Relaxed surfaces of Sc5Ge3N (P63/mcm)

Miller indices refer to the conventional cell with roughly a = 7.8 Å, c = 5.8 Å. A slab's termination, or an adsorbate's site, needn't be the most stable one. Unless it was free, the lattice is the bulk crystal's, which may come from another functional.

A (11-22) slab (30 Ge, 10 N and 50 Sc atoms), relaxed in r2SCAN:
90
Lattice="9.8341 0 0 0 13.663 0 0 0 25.7729" pbc="T T F"
Ge 7.212 0 7.693
Ge 5.955 4.07 7.782
Ge 5.955 9.593 7.782
Sc 2.12 1.52 7.953
Sc 8.179 2.515 7.99
Sc 8.179 11.148 7.99
Sc 2.12 12.143 7.953
Sc 3.357 4.589 8.094
Sc 3.357 9.074 8.094
Sc 6.484 6.831 8.158
N 3.519 0 8.307
Ge 0.727 4.012 8.277
Ge 0.727 9.651 8.277
Sc 0.665 6.831 8.446
Ge 9.72 0 8.542
N 8.453 6.831 8.542
Sc 5.191 1.483 8.956
Sc 5.191 12.179 8.956
Ge 3.669 6.831 9.552
Sc 8.626 5.284 9.986
Sc 8.626 8.379 9.986
Ge 3.07 2.756 10.292
Ge 3.07 10.907 10.292
Sc 0.275 2.214 10.465
Sc 5.222 4.553 10.451
Sc 5.222 9.11 10.451
Sc 0.275 11.449 10.465
Sc 3.099 0 10.603
N 5.296 0 10.609
N 0.398 6.831 10.593
Sc 7.535 0 10.666
Ge 7.375 2.763 10.73
Ge 7.375 10.9 10.73
Sc 1.916 5.312 11.202
Ge 6.677 6.831 11.24
Sc 1.916 8.351 11.202
Ge 0.61 0 12.155
Sc 5.474 1.507 12.277
Sc 5.474 12.156 12.277
Ge 9.765 4.067 12.646
Ge 9.765 9.596 12.646
Sc 9.695 6.831 12.739
N 7.013 0 12.886
Sc 2.096 2.313 12.886
Sc 7.013 4.583 12.886
N 2.096 6.831 12.886
Sc 7.013 9.08 12.886
Sc 2.096 11.35 12.886
Sc 4.332 6.831 13.034
Ge 4.261 4.067 13.127
Ge 4.261 9.596 13.127
Sc 8.552 1.507 13.496
Sc 8.552 12.156 13.496
Ge 3.583 0 13.618
Ge 7.35 6.831 14.533
Sc 2.276 5.312 14.57
Sc 2.276 8.351 14.57
Ge 6.651 2.763 15.043
Ge 6.651 10.9 15.043
Sc 6.491 0 15.107
Sc 1.093 0 15.17
N 8.731 0 15.164
N 3.794 6.831 15.18
Sc 3.917 2.214 15.308
Sc 8.804 4.553 15.321
Sc 8.804 9.11 15.321
Sc 3.917 11.449 15.308
Ge 1.122 2.756 15.481
Ge 1.122 10.907 15.481
Sc 5.401 5.284 15.787
Sc 5.401 8.379 15.787
Ge 0.524 6.831 16.221
Sc 8.835 1.483 16.817
Sc 8.835 12.179 16.817
Ge 4.306 0 17.231
N 5.573 6.831 17.231
Sc 3.527 6.831 17.327
N 0.673 0 17.466
Ge 3.465 4.012 17.496
Ge 3.465 9.651 17.496
Sc 7.543 6.831 17.615
Sc 0.836 4.589 17.679
Sc 0.836 9.074 17.679
Sc 2.072 1.52 17.82
Sc 5.847 2.515 17.783
Sc 5.847 11.148 17.783
Sc 2.072 12.143 17.82
Ge 8.072 4.07 17.99
Ge 8.072 9.593 17.99
Ge 6.815 0 18.08

A (0001) slab (24 Ge, 8 N and 40 Sc atoms), relaxed in r2SCAN:
72
Lattice="7.8883 0 0 0 13.663 0 0 0 26.6447" pbc="T T F"
Sc 3.989 2.264 7.452
Sc 3.989 11.399 7.452
N 4.129 6.831 7.928
Ge 3.165 0 8.704
Ge 6.302 2.639 8.706
Ge 6.302 11.024 8.706
Ge 2.425 3.955 8.761
Ge 2.425 9.708 8.761
Sc 2.359 6.831 8.875
Sc 4.865 5.337 9.019
Sc 4.865 8.326 9.019
Sc 0.941 1.588 9.244
Ge 7.273 6.831 9.231
Sc 0.941 12.075 9.244
Sc 6.037 0 9.286
Sc 0.028 4.426 10.11
Sc 0.028 9.237 10.11
N 0.012 0 10.336
Sc 3.982 2.279 10.41
Sc 3.982 11.384 10.41
N 3.923 6.831 10.538
Ge 0.685 6.831 11.596
Ge 1.602 2.733 11.829
Sc 3.087 5.322 11.838
Sc 3.087 8.341 11.838
Ge 1.602 10.93 11.829
Sc 1.723 0 11.947
Ge 4.706 0 11.917
Ge 5.54 4.06 11.858
Sc 5.7 6.831 11.857
Ge 5.54 9.603 11.858
Sc 6.992 1.536 11.993
Sc 6.992 12.127 11.993
Sc 0.037 4.572 13.229
Sc 0.037 9.091 13.229
N 0.026 0 13.287
Sc 3.907 2.259 13.416
N 3.918 6.831 13.358
Sc 3.907 11.404 13.416
Sc 4.84 5.295 14.651
Sc 2.221 6.831 14.698
Ge 7.126 6.831 14.727
Sc 4.84 8.368 14.651
Sc 6.132 0 14.788
Sc 0.857 1.509 14.807
Ge 6.292 2.771 14.786
Ge 2.342 4.098 14.816
Ge 2.342 9.565 14.816
Ge 6.292 10.892 14.786
Sc 0.857 12.154 14.807
Ge 3.259 0 15.049
N 0.021 0 16.107
Sc 7.85 4.553 16.235
Sc 7.85 9.11 16.235
N 3.932 6.831 16.309
Sc 3.917 2.406 16.535
Sc 3.917 11.257 16.535
Ge 4.56 0 17.413
Sc 3.004 5.244 17.401
Sc 5.796 6.831 17.359
Sc 3.004 8.419 17.401
Sc 6.968 1.495 17.625
Sc 6.968 12.168 17.625
Sc 1.585 0 17.77
Ge 1.519 2.876 17.884
Ge 5.53 4.193 17.939
Ge 0.779 6.831 17.94
Ge 5.53 9.47 17.939
Ge 1.519 10.787 17.884
N 7.704 0 18.716
Sc 7.843 4.568 19.193
Sc 7.843 9.095 19.193

A (10-11) slab (18 Ge, 6 N and 30 Sc atoms), relaxed in r2SCAN with the first 20 atoms held:
54
Lattice="7.8883 0 0 3.9442 9.0085 0 0 0 27.7107" pbc="T T F"
Sc 3.08 0.74 11.354
Ge 6.294 4.605 11.903
Sc 7.888 2.288 11.959
Ge 4.7 8.613 12.33
Sc 9.617 8.613 12.33
Sc 3.944 5.929 12.701
Ge 2.35 3.612 12.757
Sc 7.024 7.478 13.306
N 3.944 0.561 13.443
Sc 4.808 2.654 13.581
Ge 9.482 6.519 14.13
Sc 7.888 4.202 14.186
Sc 2.216 1.518 14.557
Ge 7.132 1.518 14.557
Sc 3.944 7.843 14.928
Ge 5.538 5.526 14.984
Sc 4.808 0.383 15.533
N 3.944 2.475 15.67
Sc 3.08 4.568 15.808
Ge 6.294 8.433 16.356
Sc 4.088 7.365 7.544
Ge 6.224 0.851 7.768
Ge 4.59 4.691 7.817
Sc 3.765 1.994 8.038
Sc 9.73 5.032 8.277
Ge 6.292 8.709 8.26
Sc 6.961 3.797 9.014
N 7.995 5.738 9.104
Sc 8.711 7.85 9.221
Sc 0.186 0.413 9.662
Ge 1.583 2.798 9.707
Ge 3.225 6.699 10.123
Sc 6.173 6.711 10.106
Ge 5.57 1.585 10.268
Sc 4.004 3.948 10.442
Sc 8.794 5.585 11.209
N 7.895 7.688 11.245
Sc 7.891 6.188 16.433
Sc 5.692 3.4 16.772
Ge 8.635 3.475 16.812
Sc 7.905 0.809 17.193
Ge 10.21 7.53 17.261
Sc 3.055 2.245 17.699
N 3.931 4.305 17.871
Sc 4.846 6.486 17.91
Sc 10.028 5.286 18.77
Sc 7.732 8.243 18.798
Ge 5.582 1.424 18.905
Ge 7.153 5.438 19.11
Ge 1.531 0.523 19.528
Sc 7.892 2.781 19.47
Sc 4.725 4.325 19.809
N 3.659 6.108 19.918
Sc 11.151 8.096 19.979

A (10-12) slab (24 Ge, 8 N and 40 Sc atoms), relaxed in r2SCAN:
72
Lattice="7.8883 0 0 0 14.8715 0 0 0 25.6903" pbc="T T F"
Ge 5.41 11.503 7.698
N 7.764 1.399 7.895
Ge 6.311 4.511 7.977
Sc 0.125 6.515 8.218
Sc 4.237 13.825 8.216
Sc 0.799 3.074 8.331
Sc 3.069 10.618 8.501
Ge 3.227 1.602 8.636
Ge 0.834 9.11 8.748
Sc 6.134 1.827 8.956
Sc 7.716 11.784 9.037
Sc 3.923 4.171 9.117
Sc 5.819 9.255 9.112
Sc 0.802 0.417 9.387
Ge 5.547 6.509 9.578
Sc 3.034 7.772 9.797
Ge 2.302 12.787 10.027
Ge 6.27 14.09 10.033
Ge 1.644 5.364 10.193
N 3.957 9.659 10.155
N 0.032 2.38 10.333
Sc 7.002 4.28 10.911
Sc 4.818 11.775 10.93
Sc 3.823 0.235 10.98
Sc 7.852 7.612 11.025
Ge 4.705 2.874 11.512
Sc 2.148 10.343 11.545
Ge 7.119 10.328 11.472
Sc 1.747 2.871 11.558
Sc 3.994 5.537 11.893
Sc 0.093 13.019 11.882
Sc 7.041 1.517 12.092
Sc 4.8 9.017 12.189
Ge 2.363 7.78 12.581
Ge 1.598 0.369 12.686
N 3.927 10.908 12.768
N 7.871 3.484 12.922
Ge 5.542 14.023 13.004
Ge 6.307 6.613 13.109
Sc 0.856 5.375 13.501
Sc 3.096 12.876 13.598
Sc 4.038 1.373 13.808
Sc 0.05 8.855 13.798
Sc 6.092 4.05 14.145
Sc 5.691 11.521 14.132
Ge 3.175 4.064 14.218
Ge 0.761 11.518 14.179
Sc 3.908 6.78 14.666
Sc 7.767 14.157 14.71
Sc 0.874 2.617 14.761
Sc 3.058 10.112 14.78
N 3.976 12.012 15.357
N 0.013 4.733 15.535
Ge 5.588 9.028 15.497
Ge 2.325 0.303 15.657
Ge 6.247 1.606 15.664
Sc 6.978 6.62 15.894
Ge 1.603 7.883 16.113
Sc 4.746 13.975 16.303
Sc 1.875 5.137 16.578
Sc 7.867 10.222 16.573
Sc 3.772 2.608 16.653
Sc 2.19 12.565 16.734
Ge 4.778 5.282 16.942
Ge 7.172 12.79 17.054
Sc 7.013 3.774 17.189
Sc 4.743 11.318 17.359
Sc 0.292 0.567 17.474
Sc 4.069 7.878 17.472
Ge 2.367 9.881 17.713
N 3.82 12.993 17.795
Ge 1.466 2.889 17.993
